Relaxed point defects in ZrTa2C3 (C2/m)

Each is one defect in a periodic cell, named by the atoms that it adds and removes. Nearby atoms may have rearranged, and its site needn't be the most stable one. Unless it was free, the lattice is the bulk crystal's, which may come from another functional.

One interstitial H atom (C24HTa16Zr8), relaxed in r2SCAN with the lattice free:
49
Lattice="4.6563 -4.8181 -5.2566 9.3127 0 -10.5132 1.8337 9.6363 10.4874" pbc="T T T"
C 11.196 -1.579 -11.874
Zr 9.33 -1.595 -10.524
Ta 12.07 -0.001 -10.482
C 10.273 -0.001 -9.129
Ta 8.378 -3.21 -7.87
Ta 8.406 -0.001 -7.906
Ta 11.156 1.652 -7.909
C 6.54 -3.243 -6.617
C 9.324 -1.572 -6.61
C 6.48 -0.001 -6.631
C 9.324 1.569 -6.61
C 12.106 3.24 -6.619
Zr 4.674 -3.226 -5.267
Zr 7.431 -1.621 -5.269
Zr 7.431 1.618 -5.269
Zr 10.224 3.213 -5.271
Ta 4.653 -0.001 -5.214
Ta 10.072 -0.001 -5.155
Ta 12.987 4.817 -5.245
C 5.556 -1.575 -3.899
C 8.367 -0.001 -3.894
C 5.556 1.572 -3.899
C 8.355 3.242 -3.898
C 11.204 4.817 -3.911
Ta 6.575 -0.001 -2.655
Ta 6.499 3.163 -2.652
Ta 9.366 4.817 -2.68
Ta 3.722 -1.611 -2.614
Ta 9.297 1.617 -2.634
Ta 12.068 6.44 -2.638
C 7.426 4.817 -1.463
C 4.605 -0.001 -1.379
C 7.45 1.575 -1.363
C 10.249 3.239 -1.373
C 10.249 6.395 -1.373
H 7.36 4.817 -0.34
Zr 5.568 1.603 -0.015
Zr 8.415 3.14 -0.009
Zr 8.415 6.494 -0.009
C 6.487 3.244 1.331
C 9.314 4.817 1.339
C 6.487 6.389 1.331
C 9.283 8.067 1.339
C 3.699 1.573 1.359
Ta 4.641 3.198 2.623
Ta 7.46 4.817 2.597
Ta 7.411 8.012 2.619
C 5.533 4.817 3.864
C 4.627 6.385 6.595
